Relaxed structures: amorphous Sb35Ge15Se50

A learned potential made each cell by melting and quenching, and DFT then relaxed it at 0 K.

A cell of the glass, with its volume free (Ge15Sb34Se49), relaxed in r2SCAN+rVV10:
98
Lattice="14.2892 0 0 0 14.2892 0 0 0 14.2892" pbc="T T T"
Se 7.73 10.056 0.296
Se 0.614 6.426 0.398
Sb 2.87 13.846 0.36
Sb 11.115 13.635 0.481
Sb 3.377 9.499 0.636
Sb 10.426 2.211 0.658
Se 5.157 12.553 0.718
Sb 5.712 3.788 0.989
Sb 9.907 8.654 1.145
Ge 12.801 5.463 1.203
Sb 6.643 0.392 1.509
Se 4.256 5.941 1.638
Sb 13.119 2.851 1.782
Se 8.277 6.802 2.013
Se 13.887 9.905 2.105
Sb 1.507 8.151 2.394
Se 8.3 12.841 2.423
Se 8.931 2.229 2.861
Se 12.075 6.865 3.015
Sb 6.185 9.032 2.971
Sb 4.053 11.134 2.972
Se 0.931 13.035 3.098
Se 10.304 10.164 3.214
Se 2.286 2.276 3.334
Se 11.663 13.794 3.746
Sb 9.811 5.663 3.782
Ge 9.339 0.111 3.889
Ge 4.498 5.82 4.002
Se 5.078 0.275 4.345
Se 12.415 3.402 4.25
Se 5.972 4.047 4.456
Sb 0.096 10.968 4.512
Ge 1.077 0.615 4.553
Se 2.413 9.769 4.834
Ge 12.927 1.177 4.918
Se 2.292 5.413 4.868
Sb 8.38 9.705 4.884
Se 5.229 7.795 5.054
Sb 3.961 2.412 5.406
Se 9.211 7.307 5.698
Se 5.634 11.373 6.104
Ge 6.246 13.658 6.166
Se 8.612 14.237 6.157
Sb 1.112 7.365 6.268
Se 11.311 11.215 6.32
Se 2.106 0.524 6.642
Se 9.987 3.58 6.61
Sb 0.95 3.363 7.055
Se 11.963 0.772 7.162
Sb 12.237 8.958 7.259
Se 0.556 12.285 7.433
Ge 12.512 12.686 7.746
Se 14.053 5.664 7.849
Sb 7.749 3.051 7.86
Se 5.304 0.305 8.148
Sb 10.478 5.591 8.216
Se 6.73 8.522 8.212
Sb 2.756 8.691 8.214
Se 4.062 5.26 8.512
Ge 13.44 2.237 8.645
Sb 5.772 10.876 8.704
Sb 0.289 10.109 8.853
Se 8.138 11.983 8.903
Sb 2.75 3.103 9.299
Se 10.672 8.812 9.31
Se 8.247 5.092 9.44
Se 8.843 1.376 9.544
Ge 7.115 14.028 9.655
Se 11.556 12.753 9.875
Se 0.265 0.691 10.068
Sb 12.333 4.119 10.186
Ge 6.381 7.679 10.422
Ge 12.194 10.381 10.562
Ge 5.097 5.52 10.663
Se 13.97 7.643 10.965
Sb 0.951 4.704 11.055
Sb 2.329 8.493 11.233
Se 2.444 11.913 11.339
Se 5.245 9.395 11.665
Sb 3.35 0.075 11.842
Se 11.367 2.24 11.764
Ge 6.229 3.421 11.761
Se 8.351 7.62 11.787
Sb 6.014 13.261 11.962
Ge 13.559 1.421 12.128
Se 3.207 6.194 12.146
Sb 8.599 10.781 12.13
Sb 9.695 13.525 12.332
Se 11.109 10.334 12.835
Sb 7.644 1.014 13.145
Se 0.705 3.041 13.104
Se 4.296 2.878 13.294
Sb 13.111 8.09 13.362
Se 7.309 4.825 13.528
Se 11.52 5.986 13.521
Ge 6.477 7.956 13.533
Sb 1.494 11.41 13.744
Se 13.537 13.965 13.718

A cell of the glass, with its volume free (Ge15Sb36Se51), relaxed in r2SCAN+rVV10:
102
Lattice="14.5593 0 0 0 14.5593 0 0 0 14.5593" pbc="T T T"
Se 3.074 2.034 0.195
Se 1.348 8.933 0.509
Ge 10.401 1.571 0.623
Sb 12.288 11.679 0.613
Se 8.222 0.446 0.815
Sb 11.612 8.269 0.879
Sb 10.934 5.352 0.963
Se 2.098 13.141 1.521
Se 0.131 5.443 1.792
Sb 3.911 10.405 1.821
Sb 4.467 0.958 2.167
Sb 6.043 3.508 2.216
Sb 3.076 6.7 2.352
Sb 14.194 7.937 2.362
Sb 7.589 10.492 2.436
Sb 8.524 6.083 2.547
Sb 5.637 8.131 2.468
Se 10.016 11.978 2.463
Se 5.695 12.265 2.531
Se 13.834 11.659 2.781
Ge 9.195 14.191 2.801
Se 11.033 1.093 2.975
Se 4.136 4.645 3.604
Sb 0.926 14.293 3.556
Se 2.665 1.723 3.847
Sb 9.689 8.2 4.059
Se 7.322 2.671 4.303
Ge 8.953 4.431 4.598
Sb 12.171 6.77 4.594
Sb 12.065 11.056 4.615
Se 7.663 13.89 4.593
Sb 11.616 3.939 4.847
Se 0.894 5.336 5.245
Se 3.401 8.292 5.199
Sb 2.217 12.217 5.177
Sb 5.602 6.641 5.466
Ge 6.46 10.607 5.704
Sb 4.421 13.987 5.843
Se 12.987 0.574 6.009
Ge 11.483 13.275 6.076
Se 8.921 10.784 6.299
Se 14.014 10.637 6.387
Ge 9.167 14.055 6.432
Ge 2.379 6.635 6.497
Se 8.021 5.322 6.641
Sb 8.972 7.88 6.859
Se 12.958 7.249 6.977
Se 9.439 1.833 7.057
Sb 0.395 3.649 7.301
Se 4.188 5.333 7.342
Se 6.444 8.492 7.274
Se 5.599 12.218 7.457
Sb 0.91 13.343 7.548
Se 2.895 0.577 7.632
Sb 12.114 4.239 7.684
Sb 12.009 9.628 7.796
Sb 12.076 1.442 8.389
Se 1.337 7.665 8.423
Se 11.405 12.501 8.398
Sb 8.663 12.408 8.51
Se 5.991 1.697 8.695
Ge 8.285 1.653 9.171
Ge 0.93 5.441 9.285
Se 1.816 12.123 9.71
Se 14.547 1.903 9.751
Sb 3.834 7.523 10.002
Se 13.332 9.646 10.032
Se 8.642 3.918 10.082
Sb 5.901 3.955 10.1
Sb 3.895 13.612 10.11
Se 9.847 8.304 10.169
Se 8.957 0.013 10.612
Se 2.86 5.159 10.736
Se 13.524 5.673 10.657
Se 6.623 10.592 10.701
Se 3.026 1.431 11.052
Se 6.34 6.768 11.175
Ge 7.755 8.729 11.306
Se 11.552 2.186 11.42
Ge 13.62 3.383 11.376
Ge 11.446 9.526 11.493
Se 2.369 8.688 11.837
Sb 12.609 13.295 11.991
Se 10.559 11.637 12.225
Sb 9.341 3.024 12.588
Se 6.009 3.369 12.686
Sb 3.498 12.613 12.834
Ge 4.514 1.542 12.863
Se 12.661 8.225 13.076
Se 9.816 5.503 13.172
Se 14.356 11.86 13.287
Se 0.296 3.336 13.369
Ge 1.614 7.09 13.489
Se 5.561 14.076 13.468
Se 8.582 8.759 13.623
Sb 4.894 9.886 13.677
Ge 14.044 5.594 13.946
Sb 1.399 14.382 13.922
Sb 7.467 11.086 14.173
Sb 6.035 7.188 14.321
Se 3.584 5.844 14.412
Se 12.143 14.308 14.433

A cell of the glass, with its volume free (Ge15Sb34Se49), relaxed in r2SCAN+rVV10:
98
Lattice="14.277 0 0 0 14.277 0 0 0 14.277" pbc="T T T"
Sb 2.562 1.556 0.17
Se 11.827 11.527 0.795
Sb 8.403 8.262 0.945
Se 6.785 14.203 0.933
Se 12.819 3.835 1.42
Se 1.432 11.356 1.429
Ge 6.191 9.593 1.643
Se 9.694 2.121 1.934
Sb 5.335 5.574 1.923
Sb 1.604 8.253 1.898
Se 13.603 0.372 2.01
Se 13.13 7.681 1.983
Sb 10.365 4.648 2.09
Ge 13.648 12.283 2.112
Sb 7.058 2.199 2.202
Sb 9.661 12.019 2.258
Se 3.319 0.496 2.428
Se 1.865 5.587 2.572
Se 4.581 7.995 2.643
Ge 13.774 5.509 2.794
Se 7.649 5.805 3.221
Sb 9.933 9.312 3.16
Se 6.426 11.215 3.39
Sb 1.103 1.058 3.775
Sb 2.751 11.392 3.809
Ge 11.104 13.483 4.22
Se 1.68 9.043 4.378
Se 13.063 11.708 4.384
Se 7.188 1.11 4.595
Se 4.562 4.104 4.564
Sb 10.599 4.859 5.083
Se 13.182 5.231 5.064
Sb 6.507 7.285 5.097
Sb 7.857 9.83 5.068
Sb 0.905 12.949 5.452
Sb 10.304 1.939 5.61
Sb 2.523 5.215 5.898
Se 3.69 0.086 5.965
Se 12.809 1.426 6.119
Se 9.589 12.686 6.102
Sb 5.423 2.125 6.278
Se 11.168 9.002 6.289
Se 4.139 10.801 6.577
Se 3.877 7.315 6.951
Sb 14.22 9.03 6.982
Se 7.613 4.458 7.113
Ge 7.984 6.846 7.334
Ge 10.727 11.13 7.451
Se 0.2 6.586 7.782
Ge 2.618 9.322 7.793
Ge 4.132 12.877 7.804
Sb 13.017 3.323 7.884
Sb 10.627 6.89 7.887
Se 3.063 3.739 8.022
Sb 1.242 1.873 8.308
Se 12.748 12.019 8.284
Sb 9.515 1.294 8.465
Ge 4.891 5.922 8.956
Sb 6.42 13.74 8.965
Se 6.677 7.724 9.145
Ge 8.259 3.594 9.246
Se 9.225 10.539 9.184
Se 2.306 12.71 9.392
Sb 13.314 9.639 9.644
Se 4.809 1.361 9.736
Se 11.642 2.045 9.718
Ge 10.713 8.766 9.79
Se 3.266 9.543 10.071
Ge 0.572 7.208 10.174
Se 9.922 5.007 10.279
Ge 3.082 7.148 10.456
Ge 3.051 0.173 10.818
Se 6.426 4.032 10.779
Sb 13.282 14.049 10.93
Se 1.43 1.926 10.964
Se 14.132 5.093 11.236
Se 6.414 12.498 11.244
Se 10.962 12.826 11.26
Sb 7.739 6.127 11.759
Se 8.904 1.583 12.012
Se 10.292 8.276 12.115
Sb 6.135 9.645 12.087
Sb 12.815 10.642 12.342
Se 0.46 12.32 12.424
Ge 10.285 3.634 12.599
Sb 6.095 0.853 12.865
Se 12.732 1.276 13.019
Se 0.278 8.708 13.026
Sb 3.078 7.394 13.121
Sb 8.795 10.24 13.144
Se 3.58 13.738 13.06
Sb 10.504 -0.001 13.399
Sb 1.405 5.009 13.456
Se 5.697 7.039 13.498
Sb 13.227 6.536 13.629
Se 8.407 4.671 13.831
Se 4.608 3.003 13.913
Se 5.185 10.871 14.171

A cell of the glass, with its volume free (Ge15Sb36Se51), relaxed in r2SCAN+rVV10:
102
Lattice="14.4202 0 0 0 14.4202 0 0 0 14.4202" pbc="T T T"
Sb 13.856 4.084 0.136
Sb 5.194 1.178 0.453
Se 7.694 0.356 0.599
Sb 7.768 10.882 0.554
Se 1.127 6.745 0.738
Se 4.643 5.236 0.832
Sb 12.853 9.451 0.817
Se 11.769 2.322 0.9
Sb 1.768 2.517 0.89
Se 2.217 10.694 1.042
Se 11.138 5.892 1.124
Se 4.757 13.019 1.084
Ge 2.439 4.989 1.899
Sb 4.207 9.171 1.988
Sb 12.128 12.018 2.03
Se 8.32 3.582 2.335
Sb 2.467 12.945 2.34
Ge 10.666 3.967 2.512
Sb 11.025 8.101 2.614
Se 6.836 7.521 2.845
Se 4.957 2.071 2.869
Sb 0.365 9.105 2.974
Se 14.11 4.342 3.151
Sb 0.298 1.804 3.286
Sb 5.602 5.146 3.366
Sb 5.762 11.48 3.4
Se 10.322 0.61 3.62
Sb 7.56 1.292 3.634
Se 10.11 11.151 3.572
Se 14.039 11.642 3.852
Se 3.136 5.694 4.11
Se 12.952 7.715 4.309
Se 3.54 12.23 4.586
Sb 11.948 4.452 4.848
Ge 10.04 13.128 4.944
Ge 7.212 7.863 5.119
Sb 2.464 2.186 5.27
Sb 12.473 1.742 5.745
Se 9.515 7.865 5.711
Se 6.021 9.864 5.778
Ge 12.517 10.694 5.838
Se 7.795 13.229 5.791
Se 9.349 3.921 6.058
Sb 6.684 2.607 6.166
Sb 1.894 9.295 6.342
Se 6.309 6.13 6.455
Se 1.327 4.074 6.651
Se 11.562 12.883 6.728
Se 1.404 0.382 6.885
Se 4.891 0.702 6.974
Se 0.232 11.151 7.203
Ge 10.331 2.086 7.347
Se 0.568 7.427 7.523
Sb 8.096 10.534 7.455
Sb 8.744 6.16 7.613
Sb 8.037 0.65 7.749
Sb 14.347 2.283 7.916
Se 3.502 9.879 8.338
Se 12.353 5.102 8.475
Se 11.826 8.869 8.559
Se 7.552 8.454 8.947
Sb 3.831 2.013 9.015
Se 3.284 6.311 9.331
Sb 14.321 9.244 9.298
Se 6.99 12.043 9.266
Ge 10.984 3.367 9.401
Se 5.887 3.563 9.382
Sb 3.518 12.59 9.514
Sb 10.499 11.032 10.097
Se 1.008 13.253 10.055
Ge 11.745 6.833 10.19
Se 9.062 4.352 10.421
Ge 3.89 8.524 10.385
Sb 1.004 5.017 10.48
Se 12.248 14.391 10.583
Se 4.521 0.339 10.929
Ge 4.745 5.082 10.87
Se 8.32 0.631 11.085
Sb 6.562 10.192 11.168
Se 14.002 7.109 11.345
Ge 11.958 2.199 11.364
Sb 9.12 8.864 11.472
Se 12.534 10.885 11.713
Se 6.351 6.713 11.793
Ge 9.264 12.943 11.813
Se 2.059 9.449 11.967
Se 14.147 2.802 12.064
Sb 3.607 11.567 12.292
Sb 1.999 14.055 12.314
Sb 2.847 4.272 12.555
Sb 10.187 5.419 12.607
Ge 12.5 13.105 12.585
Se 7.115 12.277 12.842
Se 6.581 3.272 13.05
Ge 8.383 1.723 13.186
Ge 10.538 2.848 13.289
Sb 3.293 7.347 13.715
Sb 7.539 5.568 13.846
Se 10.515 13.492 13.843
Se 9.707 9.503 14.043
Se 14.257 13.392 14.062
Se 5.833 9.205 14.348

A cell of the glass, with its volume free (Ge15Sb34Se49), relaxed in r2SCAN+rVV10:
98
Lattice="14.3612 0 0 0 14.3612 0 0 0 14.3612" pbc="T T T"
Ge 12.693 2.995 0.143
Se 6.634 8.851 0.288
Se 9.994 10.103 0.618
Ge 12.32 10.522 0.669
Sb 2.063 0.977 0.833
Se 3.189 6.77 0.886
Se 6.431 4.872 0.999
Ge 7.697 6.851 1.074
Ge 4.389 8.804 1.081
Sb 13.629 5.259 1.211
Se 9.186 2.856 1.31
Se 7.613 12.976 1.477
Sb 11.267 1.35 1.674
Sb 11.251 6.767 1.905
Se 4.041 13.267 2.113
Sb 9.96 12.129 2.309
Ge 4.723 5.723 2.453
Sb 1.754 10.793 2.533
Se 0.283 14.337 2.527
Sb 14.334 8.501 2.875
Se 3.544 3.715 2.993
Se 12.91 10.765 2.968
Se 6.463 1.657 3.142
Se 3.951 9.499 3.296
Se 8.092 7.401 3.383
Sb 14.238 4.016 3.737
Sb 9.742 5.127 3.789
Sb 6.711 10.932 3.913
Sb 11.739 2.662 4.197
Sb 8.293 0.46 4.527
Ge 5.779 6.891 4.522
Se 9.284 10.92 4.451
Sb 2.006 13.975 4.512
Ge 5.188 3.006 4.582
Sb 12.485 14.227 4.699
Se 1.532 11.467 5.027
Se 6.57 4.734 5.444
Ge 13.42 5.96 5.455
Se 0.102 8.132 5.465
Se 11.073 6.433 5.636
Sb 6.106 13.29 5.595
Se 3.097 5.629 6.218
Se 4.144 1.838 6.35
Se 8.704 2.321 6.423
Se 10.537 13.403 6.441
Sb 1.963 3.356 6.531
Ge 6.631 10.078 6.47
Sb 0.114 0.47 6.625
Sb 8.14 7.943 7.051
Se 4.324 9.7 7.156
Se 11.346 9.838 7.261
Se 7.299 12.077 7.585
Se 14.008 5.193 7.682
Ge 10.009 0.956 7.848
Ge 1.61 6.871 7.761
Sb 0.021 12.291 8.019
Ge 11.691 12.045 8.195
Sb 5.863 6.893 8.429
Se 3.518 13.126 8.45
Se 12.057 1.86 8.648
Se 1.586 2.269 9.072
Sb 12.751 8.537 9.07
Sb 10.163 4.995 9.244
Ge 4.078 10.885 9.201
Sb 7.419 4.599 9.32
Sb 8.899 9.265 9.462
Se 8.651 0.221 9.599
Se 3.11 5.644 9.69
Se 5.329 2.042 9.805
Se 2.145 9.674 9.997
Se 10.603 7.36 10.308
Sb 3.193 0.598 10.366
Sb 10.361 12.774 10.432
Se 0.184 13.387 10.394
Se 5.907 10.792 10.694
Sb 12.377 0.485 10.899
Sb 6.615 8.207 10.921
Se 12.318 10.341 10.892
Sb 1.261 4.377 11.094
Sb 3.045 7.662 11.466
Se 6.602 4.983 11.843
Ge 5.214 3.067 11.933
Se 0.646 6.933 11.972
Sb 0.05 10.947 12.398
Sb 5.762 13.685 12.38
Se 11.471 3.618 12.523
Se 3.015 3.409 12.799
Sb 9.059 2.722 13.083
Se 9.98 0.237 13.182
Sb 8.279 12.595 13.365
Se 2.08 13.471 13.401
Se 0.103 1.807 13.453
Se 5.849 1.554 13.741
Se 3.354 10.225 13.842
Se 12.822 12.497 13.789
Se 13.687 8.881 14.083
Se 9.65 6.416 14.179
Ge 4.11 12.537 14.255

A cell of the glass, with its volume free (Ge15Sb36Se51), relaxed in r2SCAN+rVV10:
102
Lattice="14.4022 0 0 0 14.4022 0 0 0 14.4022" pbc="T T T"
Se 3.885 0.022 0.189
Ge 8.65 6.343 0.194
Se 12.083 12.134 0.652
Sb 2.102 12.49 0.677
Ge 0.412 7.636 0.891
Ge 10.978 8.185 0.856
Sb 5.874 11.157 0.997
Sb 8.237 2.65 1.085
Se 6.556 8.631 1.124
Sb 12.131 1.87 1.304
Se 12.765 6.622 1.466
Se 2.383 6.726 1.827
Se 0.497 9.815 1.949
Se 4.019 3.234 1.98
Se 8.94 11.378 2.107
Ge 11.249 10.448 2.17
Sb 13.421 13.775 2.247
Se 9.871 1.095 2.322
Se 8.595 5.526 2.626
Se 6.611 0.237 2.696
Sb 2.964 9.364 2.677
Sb 1.672 4.074 2.972
Se 3.03 12.152 3.051
Sb 4.064 0.9 3.309
Se 1.077 1.525 3.607
Se 5.028 6.256 3.744
Sb 8.985 7.735 3.929
Sb 6.308 3.978 3.992
Se 11.744 13.728 4.245
Ge 8.078 11.452 4.315
Se 6.078 10.222 4.544
Ge 11.776 11.332 4.528
Se 12.468 3.546 4.58
Ge 7.274 13.738 4.831
Sb 9.763 4.143 5.414
Se 13.84 6.959 5.432
Se 2.788 9.012 5.407
Se 4.792 2.275 5.463
Sb 3.027 4.735 5.518
Ge 14 1.544 5.556
Sb 6.511 7.499 5.562
Sb 1.043 13.037 5.614
Se 10.522 6.619 5.725
Se 8.94 0.735 5.826
Se 9.785 10.77 5.84
Ge 1.692 6.997 6.188
Sb 13.836 10.713 6.19
Ge 13.538 4.769 6.292
Se 7.237 4.915 6.336
Se 5.469 13.675 6.381
Se 1.07 3.451 6.859
Sb 2.924 11.152 7.348
Sb 5.859 11.276 7.484
Sb 9.663 13.872 8.017
Se 11.606 1.196 8.174
Sb 10.34 3.488 8.242
Sb 0.502 14.307 8.239
Sb 7.088 2.448 8.473
Se 12.599 4.704 8.495
Se 1.601 7.072 8.604
Se 7.607 8.26 8.589
Se 4.321 4.714 8.684
Sb 13.074 12.148 8.689
Se 2.911 13.472 8.845
Sb 4.196 2.107 8.957
Se 10.869 9.544 9.137
Sb 9.887 7.121 9.223
Sb 13.584 7.984 9.2
Sb 5.395 7.648 9.845
Se 8.172 0.542 9.908
Sb 2.695 9.83 10.028
Sb 8.719 10.836 9.987
Se 5.854 12.247 10.008
Ge 0.105 10.348 10.111
Se 7.656 4.205 10.396
Se 1.553 4.132 10.886
Sb 5.299 5.029 11.135
Sb 3.532 12.324 11.176
Se 4.876 1.576 11.404
Ge 12.663 12.952 11.423
Se 10.193 12.651 11.52
Sb 13.979 2.61 11.746
Se 9.562 7.065 11.827
Sb 13.291 6.782 11.856
Se 1.011 0.418 12.033
Se 5.828 8.97 12.031
Sb 9.758 2.408 12.055
Se 13.812 10.89 12.369
Sb 11.572 8.989 12.633
Sb 8.396 9.573 12.571
Ge 2.963 1.518 12.907
Se 1.036 7.714 12.966
Se 11.744 0.848 13.29
Se 7.85 1.154 13.283
Sb 2.438 4.155 13.32
Se 7.154 12.025 13.261
Se 6.447 5.39 13.933
Ge 9.394 13.313 13.949
Ge 4.969 7.424 14.006
Se 3.622 10.593 14.039
Se 0.026 3.561 14.149
Se 10.045 4.113 14.174
